Computed properties of SrCaNCl (R-3m)

SrCaNCl was derived from SrCaNI (R-3m; itself a constructed crystal) by replacing I by Cl.

How was it computed?
We optimised the atoms and lattice with plane-wave HSE06 in our DFT code, keeping the symmetry. For comparison we relaxed it with r2SCAN (our DFT code) and the machine-learned potential PET-OMAD-S+D3(BJ).

Computing times, on virtual CPUs of a shared Intel Xeon server
Method | k-points | One run
HSE06 (our DFT code) | 4×4×4 | 2.4 min on 1 CPU
r2SCAN (our DFT code) | 7×7×7 | 70 s on 1 CPU
revTPSS (VASP) | 7×7×7 | not given
SCAN+rVV10 (VASP) | 7×7×7 | not given
DD-r2SCANH (VASP) | 4×4×4 | not given
PET-OMAD-S+D3(BJ) | n/a | under 1 s on 1 CPU
One run is the wall time to compute the 8-atom cell from scratch, at fixed geometry with those k-points, plus any analysis of its bands, orbitals and charges, which differs between methods. One run of DD-r2SCANH (VASP) leaves out the run for its permittivity. Semilocal runs correct the energies, forces and stresses of HSE06 (our DFT code) for a coarse k-mesh, and a single run's time leaves them out.

The HSE06 k-mesh is coarse, which can put its gap about 0.05 eV off.

Where are the atoms?
data_SrCaNCl
_symmetry_space_group_name_H-M 'R-3m'
_symmetry_Int_Tables_number 166
_cell_length_a 3.765
_cell_length_b 3.765
_cell_length_c 41.059
_cell_angle_alpha 90
_cell_angle_beta 90
_cell_angle_gamma 120
loop_
_atom_site_label
_atom_site_fract_x
_atom_site_fract_y
_atom_site_fract_z
N1 0 0 0.2541
Ca1 0 0 0.3834
Sr1 0 0 0.1124
Cl1 0 0 0
Cl2 0 0 0.5

Sr has 3 Cl at 3.11 and 3 N at 2.56 Å; Ca has 3 Cl at 2.99 and 3 N at 2.48 Å.

What does the calculation predict?
Property | Method and value
Band gap (eV) | HSE06 gives 3.23, r2SCAN gives 2.43
Formation energy (eV/atom) | HSE06 gives −1.531, r2SCAN gives −1.739, PET-OMAD-S+D3(BJ) gives −1.745
Volume per atom (Å³) | HSE06 gives 21.00, r2SCAN gives 20.91, PET-OMAD-S+D3(BJ) gives 19.52
Bulk modulus (GPa) | PET-OMAD-S+D3(BJ) gives 63
Harmonic-mean electron mass (m_e) | r2SCAN gives 0.568
Shear modulus (GPa) | PET-OMAD-S+D3(BJ) gives 39

In HSE06 the gap is direct. The hybrid DD-r2SCANH in the program VASP disagrees on the band gap, giving 4.05 eV.

What is known of its stability?
At 0 K, HSE06 finds no imaginary vibration at the zone centre.